Relaxed point defects in Ca2ZnO3 (Cmc21)

Each is one defect in a periodic cell, named by the atoms that it adds and removes. Nearby atoms may have rearranged, and its site needn't be the most stable one. Unless it was free, the lattice is the bulk crystal's, which may come from another functional.

O in place of one Ca atom (Ca23O37Zn12, charge -2), loosely relaxed in r2SCAN:
72
Lattice="0 0 -9.6615 5.6223 9.7257 0 5.6223 -9.7257 0" pbc="T T T"
O 3.736 -4.4 -9.63
O 7.197 -4.32 -9.628
O 1.701 -1.307 -9.618
O 9.486 -1.321 -9.63
O 7.603 1.931 -9.644
O 3.372 2.277 -9.637
O 5.583 -7.266 -9.463
O 4.872 2.561 -9.52
O 5.558 -0.882 -9.385
O 5.609 5.602 -9.404
Zn 5.75 -7.539 -7.539
Ca 1.74 -0.961 -7.378
Ca 3.797 2.125 -7.376
Zn 5.59 5.411 -7.389
Ca 3.682 -4.38 -7.265
Zn 5.545 -1.063 -7.346
Ca 7.505 1.969 -7.268
Ca 7.283 -4.42 -7.248
O 3.814 -2.075 -7.198
O 7.287 -2.114 -7.203
Ca 9.446 -1.279 -7.245
O 9.6 0.993 -7.215
O 7.275 4.261 -7.205
O 3.789 4.475 -7.193
O 5.47 -5.636 -6.999
O 5.616 0.846 -7.008
O 1.747 1.253 -7.011
O 5.696 7.316 -6.986
Zn 5.5 -5.448 -4.979
Zn 5.606 1.062 -4.992
Zn 5.689 7.514 -4.963
Ca 9.562 1.044 -4.857
O 3.762 -4.38 -4.793
O 7.242 -4.378 -4.797
Ca 3.674 -2.076 -4.833
Ca 7.344 -2.094 -4.847
O 9.479 -1.272 -4.8
Ca 1.841 1.231 -4.775
O 7.439 1.972 -4.801
Ca 7.356 4.274 -4.847
Ca 3.745 4.405 -4.835
O 1.667 -1.074 -4.73
O 3.979 2.162 -4.738
O 5.528 -0.865 -4.63
O 5.604 5.583 -4.621
O 5.589 -7.304 -4.529
Zn 5.543 -1.065 -2.611
Zn 5.588 5.404 -2.592
Zn 5.687 -7.53 -2.472
O 1.775 1.247 -2.503
Ca 3.667 -4.36 -2.413
Ca 7.289 -4.408 -2.433
O 3.828 -2.068 -2.376
O 7.279 -2.105 -2.397
Ca 9.429 -1.262 -2.443
O 9.595 1.005 -2.392
Ca 7.52 1.986 -2.437
O 7.264 4.27 -2.39
O 3.799 4.478 -2.383
Ca 1.752 -0.959 -2.265
Ca 3.806 2.127 -2.262
O 5.462 -5.593 -2.203
O 5.652 0.817 -2.163
O 5.658 7.308 -2.229
Zn 5.503 -5.418 -0.163
Zn 5.931 0.909 -0.173
Zn 5.645 7.472 -0.176
Ca 3.751 -2.114 0
Ca 7.355 -2.089 -0.012
Ca 9.677 0.989 -0.016
Ca 7.298 4.228 -0.005
Ca 3.713 4.539 -0.007

O in place of one Ca atom (Ca23O37Zn12, charge -4), loosely relaxed in r2SCAN:
72
Lattice="0 0 -9.6615 5.6223 9.7257 0 5.6223 -9.7257 0" pbc="T T T"
O 7.326 -4.43 -9.638
O 3.879 -4.212 -9.633
O 1.605 -1.378 -9.637
O 9.422 -1.287 -9.645
Ca 3.854 4.071 -9.619
Ca 7.298 4.264 -9.61
O 5.573 -7.219 -9.462
O 5.488 5.587 -9.485
O 5.678 -0.752 -9.439
O 5.648 2.979 -8.624
Zn 5.695 -7.53 -7.542
Ca 3.868 1.967 -7.477
Zn 5.554 5.282 -7.464
Zn 5.614 -1.06 -7.428
Ca 1.641 -1.024 -7.389
Ca 7.332 2.129 -7.412
Ca 7.348 -4.5 -7.287
Ca 3.793 -4.243 -7.287
Ca 9.369 -1.253 -7.263
O 7.262 -2.213 -7.211
O 3.806 -1.944 -7.217
O 9.545 1.014 -7.247
O 1.677 1.194 -7.079
O 3.753 4.385 -7.124
O 7.435 4.524 -7.132
O 5.485 -5.618 -6.99
O 5.566 7.251 -7.011
O 5.676 0.741 -6.864
Zn 5.51 -5.408 -4.971
Zn 5.593 7.458 -4.994
Zn 5.623 1.055 -4.907
Ca 9.42 1.092 -4.924
Ca 1.722 1.196 -4.869
O 7.306 -4.473 -4.756
O 3.862 -4.233 -4.756
Ca 7.324 -2.202 -4.841
Ca 3.698 -1.954 -4.833
O 9.4 -1.249 -4.823
O 1.599 -1.133 -4.783
O 7.378 2.114 -4.797
Ca 3.78 4.256 -4.832
Ca 7.437 4.399 -4.843
O 3.875 2.005 -4.749
O 5.486 -7.288 -4.598
O 5.562 5.547 -4.58
O 5.606 -0.891 -4.527
Zn 5.583 -7.513 -2.551
O 1.591 1.158 -2.615
Ca 9.344 -1.225 -2.463
Zn 5.595 -1.008 -2.52
O 9.571 1.003 -2.457
Zn 5.552 5.364 -2.544
Ca 7.407 -4.508 -2.375
Ca 3.724 -4.249 -2.363
O 7.26 -2.202 -2.374
O 3.795 -1.938 -2.362
Ca 7.542 2.088 -2.406
O 3.857 4.269 -2.363
O 7.332 4.404 -2.368
Ca 1.646 -1.014 -2.288
Ca 3.667 1.914 -2.317
O 5.532 7.3 -2.27
O 5.48 -5.573 -2.23
O 5.696 0.902 -2.212
Zn 5.535 -5.382 -0.174
Zn 5.524 7.443 -0.196
Zn 5.615 1.261 -0.138
O 3.643 1.767 -0.119
O 7.756 1.985 -0.149
Ca 7.353 -2.157 -0.02
Ca 3.759 -1.886 -0.006
Ca 9.689 1.004 -0.034

O in place of one Ca atom (Ca23O37Zn12, charge -1, atomic moments summing to 0.9 μB), loosely relaxed in r2SCAN:
72
Lattice="0 0 -9.6615 5.6223 9.7257 0 5.6223 -9.7257 0" pbc="T T T"
Ca 3.695 -2.11 -9.653
O 3.621 -4.424 -9.626
O 7.105 -4.291 -9.641
O 9.496 -1.369 -9.645
O 1.671 -1.201 -9.611
O 7.713 1.806 -9.642
O 3.483 2.332 -9.647
O 4.961 2.646 -9.569
O 5.503 -0.866 -9.381
O 5.622 5.598 -9.399
O 5.633 -7.141 -9.286
Zn 5.766 -7.54 -7.362
Ca 1.75 -0.885 -7.366
Ca 3.901 2.223 -7.383
Zn 5.599 5.402 -7.383
Ca 3.528 -4.368 -7.267
Ca 7.198 -4.404 -7.259
Ca 9.479 -1.398 -7.258
Zn 5.512 -1.048 -7.345
Ca 7.613 1.867 -7.265
O 3.778 -2.077 -7.195
O 7.265 -2.102 -7.212
O 9.78 0.902 -7.238
O 7.207 4.14 -7.206
O 3.737 4.574 -7.206
O 5.336 -5.665 -7.03
O 5.66 0.862 -7.012
O 1.834 1.362 -7.004
O 5.788 7.298 -6.976
Zn 5.38 -5.427 -4.966
Zn 5.631 1.064 -4.985
Zn 5.726 7.499 -4.955
Ca 7.295 -2.074 -4.854
O 3.656 -4.426 -4.803
O 7.118 -4.38 -4.822
Ca 3.624 -2.095 -4.826
O 9.476 -1.361 -4.812
Ca 9.66 0.93 -4.848
Ca 1.957 1.298 -4.776
O 7.543 1.829 -4.805
Ca 7.28 4.13 -4.844
Ca 3.714 4.509 -4.839
O 1.653 -0.988 -4.736
O 4.079 2.282 -4.746
O 5.627 -7.293 -4.601
O 5.46 -0.859 -4.63
O 5.632 5.575 -4.616
Zn 5.703 -7.513 -2.578
Zn 5.509 -1.063 -2.609
Zn 5.594 5.394 -2.59
O 1.838 1.38 -2.514
Ca 3.527 -4.362 -2.409
Ca 7.199 -4.4 -2.44
O 3.787 -2.075 -2.37
O 7.249 -2.102 -2.407
Ca 9.451 -1.38 -2.445
O 9.745 0.908 -2.385
Ca 7.625 1.884 -2.437
O 7.199 4.149 -2.392
O 3.742 4.587 -2.385
Ca 1.761 -0.867 -2.26
Ca 3.908 2.232 -2.273
O 5.339 -5.627 -2.168
O 5.691 0.821 -2.17
O 5.754 7.295 -2.234
Zn 5.393 -5.308 -0.167
Zn 5.95 0.912 -0.177
Zn 5.703 7.451 -0.179
Ca 7.325 -2.051 -0.015
Ca 9.796 0.91 -0.022
Ca 7.205 4.1 -0.006
Ca 3.677 4.612 -0.008

O in place of one Ca atom (Ca23O37Zn12, charge -3, atomic moments summing to 0.9 μB), loosely relaxed in r2SCAN:
72
Lattice="0 0 -9.6615 5.6223 9.7257 0 5.6223 -9.7257 0" pbc="T T T"
Ca 7.269 4.214 -9.656
O 7.274 -4.38 -9.636
O 3.787 -4.338 -9.634
O 1.666 -1.326 -9.634
O 9.465 -1.304 -9.642
Ca 3.802 4.26 -9.614
O 5.609 -7.246 -9.471
O 5.606 -0.797 -9.434
O 5.542 5.614 -9.449
O 5.499 2.917 -8.758
Zn 5.71 -7.525 -7.543
Zn 5.557 -1.086 -7.411
Ca 1.697 -0.985 -7.389
Ca 7.34 2.031 -7.411
Ca 3.834 2.056 -7.371
Zn 5.559 5.383 -7.429
Ca 7.301 -4.443 -7.272
Ca 3.711 -4.343 -7.28
Ca 9.4 -1.253 -7.258
O 7.266 -2.154 -7.214
O 3.798 -2.041 -7.215
O 9.539 1.023 -7.249
O 7.325 4.373 -7.176
O 1.706 1.231 -7.057
O 3.755 4.47 -7.144
O 5.472 -5.623 -6.994
O 5.635 7.308 -6.997
O 5.609 0.745 -6.901
Zn 5.501 -5.415 -4.973
Zn 5.634 7.496 -4.976
Zn 5.613 1.044 -4.932
Ca 9.476 1.082 -4.917
Ca 7.374 4.315 -4.851
O 7.266 -4.409 -4.772
O 3.786 -4.327 -4.776
Ca 7.325 -2.133 -4.844
Ca 3.68 -2.036 -4.834
O 9.434 -1.25 -4.819
O 1.633 -1.096 -4.759
Ca 1.769 1.218 -4.831
O 7.394 2.032 -4.81
O 3.922 2.104 -4.761
Ca 3.75 4.356 -4.837
O 5.533 -7.289 -4.574
O 5.576 5.574 -4.596
O 5.546 -0.886 -4.548
O 1.697 1.222 -2.555
Zn 5.563 5.39 -2.565
Zn 5.629 -7.52 -2.525
Ca 9.391 -1.239 -2.461
Zn 5.56 -1.038 -2.543
Ca 7.349 -4.453 -2.393
Ca 3.674 -4.327 -2.39
O 7.273 -2.148 -2.381
O 3.806 -2.026 -2.362
O 9.606 0.999 -2.438
Ca 3.744 2.036 -2.36
Ca 7.543 2.008 -2.428
O 7.275 4.312 -2.381
O 3.829 4.366 -2.357
Ca 1.71 -0.978 -2.283
O 5.606 7.313 -2.258
O 5.469 -5.579 -2.224
O 5.657 0.874 -2.196
Zn 5.514 -5.404 -0.175
Zn 5.712 1.145 -0.161
Zn 5.596 7.472 -0.193
O 3.753 1.911 -0.055
O 7.693 1.88 -0.124
Ca 7.358 -2.106 -0.019
Ca 3.76 -2.035 -0.005
Ca 9.705 0.988 -0.031

O in place of one Ca atom (Ca23O37Zn12, charge +1, atomic moments summing to 0.9 μB), loosely relaxed in r2SCAN:
72
Lattice="0 0 -9.6615 5.6223 9.7257 0 5.6223 -9.7257 0" pbc="T T T"
O 3.615 -4.599 -9.607
O 7.097 -4.225 -9.631
Ca 3.709 -2.257 -9.621
O 9.586 -1.404 -9.639
O 1.742 -1.161 -9.597
O 7.691 1.597 -9.626
O 4.775 2.706 -9.621
Ca 7.066 3.89 -9.646
Ca 3.707 4.742 -9.65
O 5.413 -0.845 -9.363
O 5.709 5.622 -9.342
Ca 1.867 -0.82 -7.362
Ca 3.972 2.36 -7.44
Ca 3.486 -4.502 -7.261
Ca 7.179 -4.31 -7.257
Zn 5.461 -1.073 -7.333
Ca 7.606 1.701 -7.254
Zn 5.688 5.403 -7.334
O 3.797 -2.169 -7.179
O 7.289 -1.979 -7.207
Ca 9.564 -1.461 -7.247
O 9.887 0.885 -7.25
O 7.135 3.989 -7.184
O 3.76 4.699 -7.202
Zn 5.809 -7.558 -7.138
O 5.395 -5.681 -7.142
O 5.549 0.849 -6.979
O 1.954 1.437 -6.975
O 5.944 7.306 -6.93
Zn 5.421 -5.391 -5.017
Zn 5.579 1.045 -4.965
Ca 9.704 0.865 -4.852
Zn 5.84 7.538 -4.915
O 3.633 -4.544 -4.795
O 7.113 -4.295 -4.827
Ca 3.592 -2.199 -4.813
Ca 7.298 -1.969 -4.845
O 9.558 -1.424 -4.806
Ca 2.075 1.375 -4.773
O 7.542 1.665 -4.795
Ca 7.263 3.989 -4.831
Ca 3.727 4.659 -4.839
O 5.709 -7.31 -4.631
O 1.697 -0.876 -4.621
O 5.368 -0.863 -4.593
O 4.148 2.396 -4.621
O 5.743 5.614 -4.599
Zn 5.446 -7.391 -2.65
Zn 5.444 -1.11 -2.567
Zn 5.673 5.391 -2.586
Ca 3.436 -4.46 -2.375
Ca 7.172 -4.302 -2.435
O 7.267 -1.992 -2.397
Ca 9.524 -1.459 -2.433
O 9.78 0.865 -2.406
Ca 7.583 1.685 -2.408
O 7.099 3.977 -2.385
O 3.765 4.765 -2.371
O 3.766 -2.164 -2.342
O 5.344 -5.551 -2.175
Ca 1.85 -0.86 -2.204
Ca 4.1 2.47 -2.23
O 5.9 7.275 -2.18
O 5.552 0.776 -2.125
O 1.737 1.638 -2.092
O 1.796 2.204 -0.666
Zn 5.445 -5.308 -0.152
O 6.12 -7.377 -0.123
Zn 5.725 0.996 -0.11
Zn 5.803 7.461 -0.129
Ca 7.332 -1.923 -0.002
Ca 9.877 0.87 -0.003

O in place of one Zn atom (Ca24O37Zn11, charge -2), loosely relaxed in r2SCAN:
72
Lattice="0 0 -9.6615 5.6223 9.7257 0 5.6223 -9.7257 0" pbc="T T T"
O 3.823 -4.479 -9.627
O 7.235 -4.301 -9.625
Ca 3.838 -2.178 -9.637
O 1.791 -1.156 -9.614
O 9.566 -1.244 -9.643
O 7.416 2.029 -9.63
O 4.015 2.248 -9.616
Ca 9.615 1.15 -9.455
Ca 1.92 1.187 -9.534
O 5.561 -0.827 -9.422
O 5.604 5.632 -9.447
Zn 5.588 -1.056 -7.387
Zn 5.582 5.444 -7.403
Ca 9.43 -1.441 -7.267
O 9.14 0.654 -7.286
Ca 7.466 2.024 -7.26
Ca 3.683 -4.539 -7.224
Ca 7.234 -4.424 -7.226
O 3.938 -2.219 -7.205
O 7.254 -2.172 -7.21
Ca 1.9 -1.141 -7.236
O 2.14 1.043 -7.206
Ca 3.971 2.223 -7.238
O 7.177 4.315 -7.205
O 3.768 4.556 -7.21
O 4.413 -6.685 -6.967
O 5.637 0.824 -6.978
O 5.76 7.305 -6.978
O 5.526 -5.697 -6.807
Ca 9.67 1.245 -5.165
Zn 5.675 1.067 -4.963
Zn 5.702 7.548 -4.958
Ca 1.932 1.197 -4.889
O 7.28 -4.276 -4.783
Ca 3.838 -2.164 -4.844
Ca 7.438 -1.974 -4.847
O 9.588 -1.176 -4.795
O 1.802 -1.131 -4.771
O 7.448 2.004 -4.78
O 4.029 2.248 -4.777
Ca 7.354 4.277 -4.834
Ca 3.756 4.512 -4.833
Zn 5.571 -5.461 -4.678
O 3.778 -4.435 -4.743
O 5.569 -0.84 -4.577
O 5.627 5.63 -4.577
O 5.789 -7.357 -4.373
Zn 5.593 -1.03 -2.556
Zn 5.616 5.457 -2.558
Zn 5.726 -7.553 -2.357
O 5.565 -5.446 -2.359
Ca 3.668 -4.392 -2.408
Ca 7.383 -4.254 -2.424
O 3.924 -2.134 -2.35
O 7.373 -1.98 -2.375
Ca 1.884 -1.075 -2.404
Ca 9.526 -1.098 -2.433
Ca 7.56 1.975 -2.42
Ca 3.912 2.207 -2.405
O 7.253 4.28 -2.365
O 3.831 4.519 -2.366
O 1.956 1.147 -2.345
O 9.604 1.11 -2.274
O 5.65 0.866 -2.175
O 5.725 7.36 -2.2
O 5.779 -7.321 -0.261
Zn 5.578 -5.426 -0.276
Zn 5.655 1.079 -0.156
Zn 5.694 7.541 -0.172
Ca 7.414 -1.997 -0.004
Ca 7.342 4.288 -0.004
Ca 3.731 4.505 0.001

O in place of one Zn atom (Ca24O37Zn11, charge -4), loosely relaxed in r2SCAN:
72
Lattice="0 0 -9.6615 5.6223 9.7257 0 5.6223 -9.7257 0" pbc="T T T"
O 3.468 -4.636 -9.595
O 7.179 -4.08 -9.632
Ca 3.612 -2.327 -9.604
O 1.752 -0.899 -9.619
O 7.578 1.552 -9.626
O 4.301 2.61 -9.633
Zn 5.505 -5.45 -9.544
Ca 9.866 0.848 -9.536
Ca 2.171 1.443 -9.519
O 5.807 5.652 -9.507
O 5.266 -0.854 -9.418
Zn 5.727 5.458 -7.461
Zn 5.337 -1.054 -7.386
O 5.436 -5.259 -7.345
Ca 9.548 -1.689 -7.255
O 9.689 0.428 -7.323
Ca 4.349 2.625 -7.25
O 6.728 3.814 -7.31
Ca 3.347 -4.696 -7.233
O 3.718 -2.216 -7.206
O 7.221 -1.817 -7.231
Ca 1.881 -0.816 -7.235
O 2.463 1.356 -7.213
Ca 7.714 1.577 -7.228
O 3.776 4.973 -7.238
Ca 7.187 -4.093 -7.121
O 5.596 0.816 -6.987
O 6.027 7.277 -6.994
O 9.038 2.942 -6.096
Zn 5.045 -5.892 -5.451
Ca 9.811 1.025 -5.052
Zn 5.53 0.994 -4.98
Zn 5.907 7.515 -4.96
Ca 3.612 -2.296 -4.861
Ca 2.178 1.45 -4.908
Ca 7.346 3.752 -4.873
O 7.441 -3.866 -4.8
Ca 7.355 -1.591 -4.839
O 9.681 -1.439 -4.804
O 1.774 -0.87 -4.782
O 4.273 2.575 -4.778
Ca 3.851 4.925 -4.835
O 3.616 -4.499 -4.716
O 7.46 1.224 -4.625
O 5.962 5.597 -4.585
O 5.226 -0.873 -4.549
O 5.903 -7.281 -4.44
Zn 5.813 5.419 -2.589
Ca 7.167 -4.146 -2.528
Ca 9.603 -1.406 -2.468
Zn 5.38 -1.058 -2.537
Ca 3.551 -4.565 -2.397
O 7.286 -1.775 -2.37
Ca 1.946 -0.813 -2.41
O 9.854 0.841 -2.359
O 2.179 1.445 -2.356
Ca 7.636 1.512 -2.372
Ca 4.145 2.541 -2.405
O 7.13 3.863 -2.385
O 3.823 4.871 -2.393
Zn 5.813 -7.417 -2.34
O 3.777 -2.227 -2.305
O 5.996 7.334 -2.236
O 5.48 -5.462 -2.053
O 5.515 0.833 -2.107
O 5.846 -7.379 -0.176
Zn 5.865 7.546 -0.214
Zn 5.6 1.028 -0.108
Ca 7.296 -1.81 -0.002
O 9.594 -1.54 -0.039
Ca 7.136 3.869 -0.018
Ca 3.714 4.907 -0.023

O in place of one Zn atom (Ca24O37Zn11, charge -1, atomic moments summing to 0.9 μB), relaxed in r2SCAN:
72
Lattice="0 0 -9.6615 5.6223 9.7257 0 5.6223 -9.7257 0" pbc="T T T"
Ca 7.194 -2.121 -9.657
O 9.448 -1.679 -9.656
Ca 7.333 3.999 -9.657
O 7.151 -4.47 -9.624
O 3.673 -4.406 -9.61
Ca 3.537 -2.031 -9.634
O 1.577 -0.74 -9.603
O 7.653 1.718 -9.622
O 4.33 2.539 -9.635
Ca 9.802 0.723 -9.542
Ca 2.049 1.602 -9.544
O 5.383 -0.841 -9.419
O 5.901 5.661 -9.416
Zn 5.431 -1.054 -7.381
Zn 5.778 5.472 -7.394
Ca 9.398 -1.761 -7.253
O 9.567 0.416 -7.255
O 5.295 -5.814 -7.166
Ca 7.194 -4.565 -7.223
Ca 3.455 -4.36 -7.238
O 7.077 -2.283 -7.219
O 3.668 -2.052 -7.203
Ca 1.718 -0.702 -7.234
O 2.327 1.488 -7.216
Ca 7.753 1.753 -7.239
Ca 4.308 2.483 -7.247
O 7.124 4.059 -7.194
O 3.828 4.876 -7.215
O 5.76 0.813 -6.985
O 5.916 7.339 -6.98
O 4.275 -6.627 -6.845
Ca 9.831 0.795 -4.959
Zn 5.76 1.043 -4.972
Zn 5.797 7.554 -4.972
Ca 2.071 1.598 -4.894
O 7.174 -4.46 -4.815
O 3.709 -4.402 -4.814
Ca 7.207 -2.107 -4.848
Ca 3.549 -2.043 -4.837
O 9.465 -1.643 -4.79
O 1.595 -0.739 -4.785
O 7.669 1.729 -4.765
O 4.328 2.527 -4.786
Ca 7.371 4.012 -4.826
Ca 3.878 4.821 -4.826
O 5.387 -0.84 -4.589
O 5.92 5.655 -4.564
Zn 5.394 -5.442 -4.477
O 5.682 -7.344 -4.387
Zn 5.447 -1.043 -2.555
Zn 5.792 5.452 -2.556
Zn 5.706 -7.559 -2.356
O 5.303 -5.433 -2.365
Ca 7.274 -4.423 -2.402
Ca 3.45 -4.252 -2.39
O 7.172 -2.145 -2.385
O 3.668 -1.974 -2.355
Ca 9.469 -1.567 -2.427
Ca 1.718 -0.689 -2.403
O 9.837 0.669 -2.373
O 2.117 1.569 -2.353
Ca 7.771 1.727 -2.405
Ca 4.202 2.447 -2.405
O 7.238 4.049 -2.364
O 3.882 4.801 -2.383
O 5.74 0.843 -2.173
O 5.924 7.341 -2.167
O 5.623 -7.337 -0.295
Zn 5.369 -5.429 -0.266
Zn 5.745 1.038 -0.15
Zn 5.792 7.555 -0.154
Ca 3.854 4.831 -0.008

O in place of one Zn atom (Ca24O37Zn11, charge -3, atomic moments summing to 0.9 μB), relaxed in r2SCAN:
72
Lattice="0 0 -9.6615 5.6223 9.7257 0 5.6223 -9.7257 0" pbc="T T T"
O 7.159 -4.366 -9.651
O 3.587 -4.478 -9.576
Ca 3.557 -2.144 -9.603
O 1.624 -0.802 -9.611
O 7.665 1.67 -9.63
O 4.351 2.567 -9.643
Ca 9.858 0.744 -9.549
Ca 2.124 1.539 -9.532
O 5.864 5.666 -9.49
O 5.353 -0.855 -9.43
Zn 5.748 5.478 -7.453
Zn 5.409 -1.059 -7.389
Ca 9.445 -1.739 -7.257
O 9.639 0.402 -7.301
Ca 4.385 2.545 -7.259
O 6.918 3.949 -7.281
Ca 3.413 -4.508 -7.182
Ca 7.189 -4.414 -7.218
O 3.67 -2.086 -7.201
O 7.131 -2.122 -7.238
Ca 1.762 -0.733 -7.236
O 2.438 1.425 -7.22
Ca 7.789 1.716 -7.243
O 3.823 4.895 -7.248
O 5.341 -5.461 -7.108
O 5.745 0.807 -6.995
O 5.954 7.315 -6.989
O 9.243 3.046 -6.051
Zn 5.204 -5.636 -5.082
Zn 5.693 1.029 -4.983
Ca 9.856 0.97 -5.031
Zn 5.825 7.535 -4.967
Ca 7.244 -2.001 -4.862
Ca 2.165 1.537 -4.903
Ca 7.421 3.926 -4.861
O 7.263 -4.299 -4.833
Ca 3.558 -2.092 -4.842
O 9.519 -1.594 -4.811
O 1.641 -0.768 -4.789
O 4.319 2.546 -4.789
Ca 3.872 4.847 -4.849
O 3.646 -4.317 -4.701
O 7.57 1.577 -4.682
O 5.343 -0.843 -4.572
O 5.945 5.625 -4.586
O 5.864 -7.316 -4.361
Zn 5.809 5.435 -2.585
Ca 7.172 -4.407 -2.51
Ca 9.491 -1.515 -2.472
Zn 5.421 -1.047 -2.546
Ca 3.496 -4.343 -2.4
O 7.186 -2.072 -2.401
Ca 1.776 -0.7 -2.405
O 9.849 0.714 -2.375
Ca 7.755 1.692 -2.391
Ca 4.234 2.486 -2.41
O 7.209 3.997 -2.37
O 3.856 4.819 -2.405
Zn 5.749 -7.484 -2.344
O 3.682 -2.021 -2.316
O 2.203 1.531 -2.327
O 5.306 -5.497 -2.19
O 5.93 7.349 -2.226
O 5.709 0.837 -2.143
O 5.738 -7.382 -0.239
Zn 5.806 7.554 -0.21
Zn 5.39 -5.457 -0.117
Zn 5.727 1.028 -0.137
Ca 7.223 -2.068 -0.024
O 9.481 -1.651 -0.032
Ca 7.27 3.963 -0.006
Ca 3.804 4.857 -0.042

O in place of one Zn atom (Ca24O37Zn11, charge +1, atomic moments summing to 0.9 μB), loosely relaxed in r2SCAN:
72
Lattice="0 0 -9.6615 5.6223 9.7257 0 5.6223 -9.7257 0" pbc="T T T"
O 3.882 -4.382 -9.61
O 7.366 -4.371 -9.608
O 1.72 -1.145 -9.615
O 9.531 -1.121 -9.613
O 3.91 2.107 -9.617
O 7.323 2.119 -9.617
Ca 1.834 1.136 -9.549
Ca 9.405 1.158 -9.549
O 5.623 -0.848 -9.407
O 5.612 5.65 -9.41
O 5.628 -7.114 -9.146
O 5.629 -7.1 -7.675
Zn 5.623 -1.086 -7.383
Zn 5.61 5.453 -7.382
O 5.627 -5.779 -7.259
Ca 3.771 -4.406 -7.231
Ca 7.476 -4.394 -7.23
O 3.927 -2.175 -7.198
O 7.329 -2.161 -7.197
Ca 1.828 -1.23 -7.238
Ca 9.422 -1.208 -7.237
O 1.99 0.988 -7.234
O 9.249 1.011 -7.232
Ca 3.905 2.097 -7.24
Ca 7.327 2.111 -7.239
O 3.898 4.404 -7.194
O 7.336 4.419 -7.195
O 5.616 7.327 -6.965
O 5.622 0.786 -6.948
Zn 5.621 1.043 -4.928
Ca 1.801 1.154 -4.934
Ca 9.439 1.177 -4.931
Zn 5.619 7.543 -4.941
O 3.945 -4.427 -4.814
O 7.308 -4.413 -4.814
Ca 3.824 -2.085 -4.821
Ca 7.432 -2.073 -4.821
O 1.729 -1.143 -4.771
O 9.523 -1.12 -4.77
O 3.899 2.103 -4.769
O 7.335 2.117 -4.769
Ca 3.83 4.381 -4.812
Ca 7.408 4.395 -4.812
Zn 5.632 -5.429 -4.682
O 5.628 -7.322 -4.578
O 5.624 -0.866 -4.566
O 5.614 5.633 -4.58
Zn 5.627 -7.576 -2.589
Zn 5.623 -1.053 -2.55
Zn 5.615 5.464 -2.559
Ca 3.776 -4.374 -2.41
Ca 7.476 -4.359 -2.409
O 3.896 -2.105 -2.368
O 7.357 -2.092 -2.366
Ca 1.8 -1.114 -2.407
Ca 9.449 -1.093 -2.406
Ca 3.802 2.086 -2.406
Ca 7.432 2.097 -2.406
O 3.899 4.393 -2.369
O 7.339 4.405 -2.37
O 1.696 1.181 -2.266
O 9.543 1.204 -2.267
O 5.631 -5.625 -2.18
O 5.62 0.85 -2.177
O 5.616 7.364 -2.181
Zn 5.628 -5.208 -0.227
Zn 5.621 1.049 -0.159
Zn 5.618 7.544 -0.157
Ca 3.813 -2.067 -0.002
Ca 7.441 -2.056 0.001
Ca 3.84 4.391 -0.009
Ca 7.394 4.405 -0.009

Ca in place of one O atom (Ca25O35Zn12, charge +2), relaxed in r2SCAN:
72
Lattice="0 0 -9.6615 5.6223 9.7257 0 5.6223 -9.7257 0" pbc="T T T"
Ca 3.728 -1.998 -9.62
O 9.425 -1.315 -9.637
O 1.615 -0.993 -9.595
Ca 1.935 1.237 -9.632
O 4.039 2.118 -9.608
O 7.647 2.129 -9.578
O 3.67 -4.321 -9.534
O 5.626 -0.855 -9.423
O 5.536 5.694 -9.32
Ca 3.881 -6.326 -8.495
Zn 5.621 -1.062 -7.403
O 9.644 1.2 -7.35
Ca 7.3 -4.545 -7.282
Ca 9.376 -1.281 -7.265
Zn 5.62 5.447 -7.328
O 7.259 -2.234 -7.238
Ca 1.714 -0.995 -7.208
O 1.793 1.303 -7.205
Ca 7.406 1.988 -7.183
Ca 3.924 2.128 -7.232
O 7.477 4.308 -7.243
O 3.877 4.409 -7.213
O 3.802 -1.848 -7.139
O 5.328 -5.636 -6.98
Ca 3.709 -4.022 -7.04
O 5.654 0.813 -6.98
O 5.646 7.362 -6.997
Zn 5.744 -7.557 -6.819
Zn 5.634 7.539 -4.985
O 7.321 -4.48 -4.865
Ca 7.321 -2.176 -4.874
Zn 5.685 1.044 -4.936
Ca 3.848 4.423 -4.872
O 5.638 -7.407 -4.764
Zn 5.532 -5.391 -4.782
O 9.441 -1.264 -4.838
Ca 9.463 0.997 -4.817
O 7.449 2.036 -4.788
O 4.016 2.138 -4.774
Ca 7.491 4.339 -4.812
O 3.872 -4.243 -4.712
Ca 3.754 -1.939 -4.705
O 1.644 -1.029 -4.748
Ca 1.955 1.206 -4.744
O 5.699 5.618 -4.683
O 5.623 -0.831 -4.525
Zn 5.656 5.432 -2.662
Zn 5.653 -7.594 -2.61
O 5.597 -5.629 -2.483
Ca 7.469 -4.415 -2.509
Ca 9.394 -1.326 -2.477
Zn 5.638 -1.033 -2.506
O 7.292 -2.178 -2.392
Ca 1.731 -1.061 -2.372
O 9.64 0.993 -2.424
O 1.813 1.26 -2.354
Ca 3.977 2.13 -2.407
Ca 7.578 2.089 -2.41
O 3.95 4.418 -2.403
O 7.361 4.372 -2.4
Ca 3.805 -4.289 -2.3
O 3.837 -1.981 -2.302
O 5.649 7.298 -2.165
O 5.782 0.882 -2.129
Zn 6.037 -5.965 -0.485
O 7.318 -4.541 -0.086
Ca 9.564 0.839 -0.119
Zn 5.739 1.038 -0.14
Ca 7.209 4.468 -0.092
Zn 5.619 7.539 -0.14
Ca 7.325 -2.228 -0.028
Ca 3.824 4.414 -0.014
